Relaxed structures: R-3m KPrO2(0001) on Imma Zn2SnO4(101) [spinel (111)]

6 cells of KPrO2(0001) on 2 of Zn2SnO4(101), with [1-100] along [1-1-1]; the film is strained by −1.3% and −3.8% in the plane and +1.9% along its normal. The learned potential PET-MAD placed the film on the substrate, for up to three pairs of terminations. DFT then relaxed up to 6 Å on each side of the interface, with the rest of the substrate held and the rest of the film rigid, and the same atoms of each slab alone.

The strained slab of R-3m KPrO2(0001) alone (18 K, 36 O and 18 Pr atoms), relaxed in r2SCAN+rVV10:
72
Lattice="-2.939 5.3651 0 -9.2958 -5.3651 0 0 0 32" pbc="T T F"
K -8.675 -1.528 6.806
K -5.576 0.26 6.806
K -2.478 2.049 6.806
O -9.695 -3.364 8.338
O -6.597 -1.575 8.338
O -3.498 0.213 8.338
O -9.52 0.02 8.538
O -6.421 1.808 8.538
O -3.323 3.596 8.538
Pr -7.583 -3.476 9.538
Pr -4.484 -1.688 9.538
Pr -1.385 0.101 9.539
Pr -10.612 -1.677 9.818
Pr -7.513 0.111 9.818
Pr -4.415 1.899 9.818
O -11.614 0.188 10.883
O -8.516 1.976 10.883
O -5.417 3.764 10.883
O -8.533 -1.724 10.995
O -5.434 0.065 10.995
O -2.336 1.853 10.995
K -9.617 -3.459 12.839
K -6.519 -1.671 12.839
K -9.537 0.118 12.839
K -3.42 0.118 12.839
K -6.439 1.906 12.839
K -3.34 3.694 12.839
O -7.584 -3.47 14.74
O -10.602 -1.682 14.74
O -4.485 -1.682 14.74
O -7.504 0.106 14.74
O -1.386 0.106 14.74
O -4.405 1.895 14.74
Pr -8.558 -1.67 16.001
Pr -11.576 0.118 16.001
Pr -5.459 0.118 16.001
Pr -8.478 1.906 16.001
Pr -2.36 1.906 16.001
Pr -5.379 3.695 16.001
O -9.611 -3.449 17.261
O -6.512 -1.661 17.261
O -9.531 0.128 17.261
O -3.414 0.128 17.261
O -6.432 1.916 17.261
O -3.334 3.704 17.261
K -7.578 -3.459 19.162
K -10.597 -1.671 19.162
K -4.48 -1.671 19.162
K -7.498 0.118 19.162
K -1.381 0.118 19.162
K -4.4 1.906 19.162
O -8.579 -1.62 20.984
O -5.481 0.169 20.984
O -2.382 1.957 20.984
O -11.542 0.058 21.09
O -8.443 1.846 21.09
O -5.345 3.635 21.09
Pr -9.603 -3.446 22.18
Pr -6.505 -1.658 22.18
Pr -3.406 0.131 22.18
Pr -9.531 0.133 22.471
Pr -6.432 1.921 22.471
Pr -3.334 3.709 22.471
O -7.59 -3.367 23.446
O -4.491 -1.579 23.446
O -1.393 0.209 23.446
O -10.524 -1.751 23.654
O -7.426 0.037 23.654
O -4.327 1.826 23.654
K -8.436 -1.82 25.254
K -5.338 -0.031 25.254
K -2.239 1.757 25.254
